Relaxed point defects in ZnSe (P63mc)

Each is one defect in a periodic cell, named by the atoms that it adds and removes. Nearby atoms may have rearranged, and its site needn't be the most stable one. Unless it was free, the lattice is the bulk crystal's, which may come from another functional.

Au in place of one Zn atom (AuSe24Zn23, charge +1, atomic moments summing to 1.5 μB), loosely relaxed in r2SCAN:
48
Lattice="8.0005 0 -6.5698 -4.0003 6.9287 -6.5698 4.0003 6.9287 6.5698" pbc="T T T"
Zn 4.008 4.63 -9.825
Zn 1.967 8.081 -9.795
Se 4.002 4.615 -7.364
Se 5.972 8.105 -7.369
Se 1.99 8.075 -7.347
Zn 3.996 2.309 -6.543
Au 8.026 2.283 -6.505
Zn 1.998 5.752 -6.537
Zn 5.957 5.813 -6.506
Zn -0.012 9.233 -6.535
Zn 7.996 9.231 -6.546
Zn 3.979 9.25 -6.518
Zn 6.011 12.658 -6.522
Se 4.01 2.327 -4.089
Se -1.992 5.78 -4.076
Se 2 5.782 -4.075
Se 5.997 5.8 -4.061
Se 0.006 9.24 -4.083
Se 8.004 9.249 -4.084
Se 4.004 9.252 -4.075
Se 6.01 12.717 -4.074
Se 7.981 2.36 -3.963
Zn 0.008 4.617 -3.262
Zn 4.002 4.634 -3.26
Zn -1.981 8.084 -3.258
Zn 2.012 8.091 -3.257
Zn 6.005 8.109 -3.253
Zn 0.01 11.544 -3.256
Zn 4.009 11.557 -3.255
Zn 7.993 4.678 -3.211
Se 2.069 1.056 -0.852
Se 3.983 4.602 -0.803
Se 7.977 4.631 -0.768
Se -0.036 4.711 -0.786
Se 9.943 8.021 -0.836
Se 1.997 8.083 -0.8
Se 6.005 8.066 -0.799
Se 0.007 11.535 -0.796
Se 4.023 11.509 -0.801
Zn 2.014 5.788 0.034
Zn 5.969 5.768 0.038
Zn 4.011 9.214 0.035
Zn 2.032 12.637 0.03
Se 2.006 5.767 2.487
Se 6.004 5.758 2.483
Se 4.015 9.238 2.494
Zn 2.006 8.081 3.265
Zn 6.025 8.064 3.271

Au in place of one Zn atom (AuSe24Zn23, charge +3, atomic moments summing to 1.5 μB), relaxed in r2SCAN:
48
Lattice="8.0005 0 -6.5698 -4.0003 6.9287 -6.5698 4.0003 6.9287 6.5698" pbc="T T T"
Zn 3.993 4.612 -9.831
Zn 1.964 8.042 -9.785
Se 3.992 4.612 -7.375
Se 1.995 8.088 -7.346
Se 6.015 8.08 -7.346
Zn 3.963 2.329 -6.519
Au 7.955 2.299 -6.481
Zn -2.005 5.745 -6.521
Zn 2.007 5.769 -6.542
Zn 5.973 5.771 -6.53
Zn 4.015 9.237 -6.511
Zn 0.041 9.283 -6.501
Zn 6.009 12.667 -6.522
Se 4.014 2.312 -4.073
Se -2.007 5.782 -4.073
Se 2.005 5.779 -4.089
Se 6.002 5.771 -4.09
Se 0.011 9.241 -4.069
Se 4.007 9.242 -4.077
Se 7.995 9.24 -4.082
Se 6 12.702 -4.083
Se 8.009 2.297 -3.966
Zn 0.003 4.616 -3.316
Zn 4.001 4.623 -3.267
Zn 2.012 8.08 -3.257
Zn 6.001 8.083 -3.263
Zn 3.998 11.547 -3.258
Zn 7.992 4.664 -3.22
Zn -1.946 8.062 -3.214
Zn 0.009 11.541 -3.25
Se 2.047 1.155 -0.818
Se 4 4.62 -0.813
Se 7.981 4.615 -0.782
Se 0.021 4.665 -0.844
Se 9.907 8.04 -0.837
Se 1.995 8.069 -0.804
Se 5.99 8.072 -0.813
Se -0.004 11.549 -0.799
Se 3.998 11.561 -0.806
Zn 5.986 5.78 0.048
Zn 0.025 9.25 0.039
Zn 4 9.245 0.016
Zn 2.059 5.792 0.065
Se 2.004 5.76 2.501
Se 5.998 5.772 2.492
Se 3.997 9.237 2.471
Zn 1.994 8.078 3.261
Zn 5.999 8.083 3.268

Au in place of one Zn atom (AuSe24Zn23, charge -1), loosely relaxed in r2SCAN:
48
Lattice="8.0005 0 -6.5698 -4.0003 6.9287 -6.5698 4.0003 6.9287 6.5698" pbc="T T T"
Zn 4.025 4.649 -9.814
Zn 2.026 8.104 -9.776
Zn 6.006 8.101 -9.768
Se 4 4.61 -7.356
Se 1.997 8.057 -7.318
Se 5.989 8.078 -7.315
Zn -2 5.773 -6.555
Au 7.967 2.264 -6.462
Zn 1.997 5.745 -6.524
Zn 6.017 5.756 -6.527
Zn -0.015 9.2 -6.509
Zn 3.986 9.221 -6.531
Zn 7.978 9.248 -6.534
Zn 5.959 12.706 -6.526
Se 4.031 2.316 -4.092
Se -1.991 5.806 -4.091
Se 2.035 5.786 -4.069
Se 6.03 5.779 -4.058
Se 4.019 9.25 -4.065
Se 8.005 9.266 -4.08
Se 6.013 12.724 -4.06
Se 0.007 9.248 -4.048
Se 8.016 2.323 -3.909
Zn 9.998 8.073 -3.257
Zn 2.046 1.166 -3.231
Zn 4.034 4.614 -3.236
Zn 8.033 4.623 -3.204
Zn 0.009 4.66 -3.245
Zn 2.017 8.103 -3.24
Zn 6.021 8.091 -3.239
Zn 0.008 11.568 -3.245
Zn 4.025 11.56 -3.238
Se 2.088 1.095 -0.825
Se 3.971 4.594 -0.777
Se -0.012 4.702 -0.835
Se 9.877 8.008 -0.848
Se 1.99 8.106 -0.781
Se 5.957 8.063 -0.778
Se 4.003 11.513 -0.779
Se -0.026 11.556 -0.788
Se 7.965 4.601 -0.748
Zn 5.963 5.749 0.049
Zn 1.958 5.776 0.014
Zn 7.984 9.21 0.015
Zn 3.983 9.223 0.085
Se 2.009 5.772 2.474
Se 6.016 5.779 2.501
Se 4.016 9.25 2.527

Au in place of one Zn atom (AuSe24Zn23, atomic moments summing to 0.7 μB), loosely relaxed in r2SCAN:
48
Lattice="8.0005 0 -6.5698 -4.0003 6.9287 -6.5698 4.0003 6.9287 6.5698" pbc="T T T"
Zn 4.014 4.645 -9.827
Zn 2.017 8.106 -9.79
Zn 6.029 8.074 -9.77
Se 3.994 4.617 -7.368
Se 1.98 8.08 -7.338
Se 5.982 8.097 -7.325
Zn 4.002 2.307 -6.55
Au 7.996 2.286 -6.467
Zn 1.994 5.757 -6.54
Zn 5.964 5.802 -6.513
Zn -0.035 9.212 -6.516
Zn 3.98 9.25 -6.532
Zn 7.999 9.231 -6.546
Zn 6.018 12.702 -6.533
Se 4.022 2.311 -4.094
Se -1.994 5.789 -4.093
Se 2.016 5.782 -4.085
Se 6.004 5.783 -4.06
Se 0.004 9.238 -4.067
Se 4.008 9.25 -4.076
Se 7.999 9.264 -4.093
Se 6.012 12.733 -4.078
Se 8.044 2.344 -3.913
Zn 2.021 1.141 -3.277
Zn 0.005 4.641 -3.267
Zn 4.008 4.618 -3.256
Zn 2.013 8.092 -3.259
Zn 6.01 8.096 -3.261
Zn 0.004 11.551 -3.26
Zn 4.015 11.56 -3.26
Zn 8.009 4.66 -3.205
Se 9.946 8.045 -0.885
Se 2.054 1.051 -0.845
Se 3.963 4.593 -0.794
Se 7.986 4.642 -0.755
Se -0.07 4.704 -0.837
Se 1.999 8.073 -0.801
Se 6.004 8.061 -0.803
Se 0.002 11.538 -0.803
Se 4.02 11.501 -0.804
Zn 1.957 5.761 0.019
Zn 5.959 5.757 0.035
Zn 4.01 9.205 0.039
Zn 2.029 12.646 0.024
Se 2.004 5.769 2.471
Se 6.003 5.762 2.48
Se 4.019 9.247 2.488
Zn 2.001 8.086 3.245

Au in place of one Zn atom (AuSe24Zn23, charge +2, atomic moments summing to 2.2 μB), relaxed in r2SCAN:
48
Lattice="8.0005 0 -6.5698 -4.0003 6.9287 -6.5698 4.0003 6.9287 6.5698" pbc="T T T"
Zn 4.005 4.62 -9.834
Zn 1.963 8.05 -9.792
Se 3.992 4.608 -7.373
Se 1.992 8.076 -7.347
Se 6.012 8.071 -7.341
Au 7.956 2.297 -6.482
Zn 2 5.759 -6.541
Zn 5.974 5.756 -6.525
Zn 4.002 9.218 -6.517
Zn 8.016 9.243 -6.541
Zn 0.041 9.274 -6.501
Zn 5.991 12.664 -6.519
Se 4.012 2.317 -4.079
Se -1.998 5.791 -4.073
Se 2.009 5.785 -4.084
Se 6.01 5.773 -4.082
Se 4.01 9.244 -4.077
Se 7.999 9.246 -4.086
Se 0.018 9.252 -4.064
Se 6.004 12.703 -4.076
Se 8.01 2.294 -3.954
Zn 0.008 4.618 -3.32
Zn 4.006 4.629 -3.264
Zn 2.018 8.09 -3.257
Zn 6.007 8.091 -3.263
Zn 4.005 11.552 -3.258
Zn 8.009 4.664 -3.224
Zn -1.937 8.074 -3.214
Zn 0.019 11.557 -3.249
Se 2.061 1.155 -0.814
Se 3.998 4.617 -0.807
Se 7.979 4.6 -0.78
Se 0.022 4.67 -0.845
Se 9.894 8.033 -0.837
Se 1.992 8.071 -0.803
Se 5.971 8.07 -0.809
Se -0.01 11.551 -0.793
Se 3.994 11.559 -0.801
Zn 5.981 5.773 0.042
Zn 3.983 9.242 0.02
Zn 7.945 9.243 0.036
Zn 1.986 12.677 0.043
Zn 2.047 5.789 0.054
Se 2.013 5.765 2.496
Se 6.007 5.776 2.491
Se 4.002 9.236 2.478
Zn 1.997 8.083 3.259
Zn 6.005 8.086 3.271
